Relaxed point defects in LaInTeO6 (P-31c)

Each is one defect in a periodic cell, named by the atoms that it adds and removes. Nearby atoms may have rearranged, and its site needn't be the most stable one. Unless it was free, the lattice is the bulk crystal's, which may come from another functional.

One O vacancy (In8La8O47Te8), relaxed in r2SCAN:
71
Lattice="0 0 10.2398 10.8199 0 0 -5.41 9.3703 0" pbc="T T T"
La 0.129 0.223 0.013
La -0.101 9.269 0.02
O 4.537 4.87 1.404
O 7.006 6.243 1.436
O -0.852 7.442 1.436
O 4.632 7.686 1.433
O 2.045 0.059 1.507
O 7.354 0.238 1.454
O 4.281 1.591 1.458
O 1.801 2.769 1.531
O 7.319 2.997 1.495
O -0.551 4.736 1.506
O 1.633 6.327 1.452
O 9.729 1.664 1.564
In 5.376 3.138 2.431
Te 5.38 6.243 2.459
In 2.718 7.876 2.459
Te 2.731 1.48 2.629
Te 8.109 1.623 2.596
Te 0.078 6.195 2.607
In -2.642 7.712 2.572
In 0.043 3.078 2.777
O 5.995 4.819 3.613
O 3.864 6.486 3.646
O 0.867 7.619 3.628
O 3.519 0.074 3.686
O 8.795 0.172 3.696
O 1.137 1.482 3.747
O 6.503 1.719 3.657
O 3.574 2.858 3.668
O 0.878 4.837 3.718
O -1.542 6.208 3.664
O 6.355 7.477 3.65
O 8.972 2.907 3.782
La 5.41 9.049 5.021
La 5.524 0.062 5.136
La 2.899 4.74 5.135
La 7.93 4.726 5.156
O 1.693 3.255 6.54
O -0.914 4.641 6.487
O 1.832 6.541 6.517
O -1.164 7.885 6.542
O 4.595 1.845 6.585
O 4.887 4.587 6.591
O -3.624 6.586 6.599
O 4.319 7.656 6.638
O -3.543 9.315 6.585
O 2.107 9.284 6.643
O 7.078 2.951 6.685
Te -0.077 3.101 7.521
In -0.062 6.29 7.522
In 2.707 1.683 7.597
Te 5.458 3.145 7.737
Te 2.718 7.774 7.711
Te -2.74 7.92 7.674
In 5.441 6.252 7.888
In 8.035 1.511 7.98
O 0.514 4.563 8.675
O 1.095 7.752 8.743
O 0.992 1.936 8.831
O 3.837 3.17 8.761
O 6.265 4.513 8.845
O 3.484 6.37 8.79
O -1.837 6.602 8.757
O -4.292 7.826 8.835
O 3.532 9.149 8.833
O -2.012 9.339 8.754
O 6.154 1.744 8.889
O -1.637 2.948 8.911
La 2.446 4.545 10.195
La -2.483 4.725 10.234
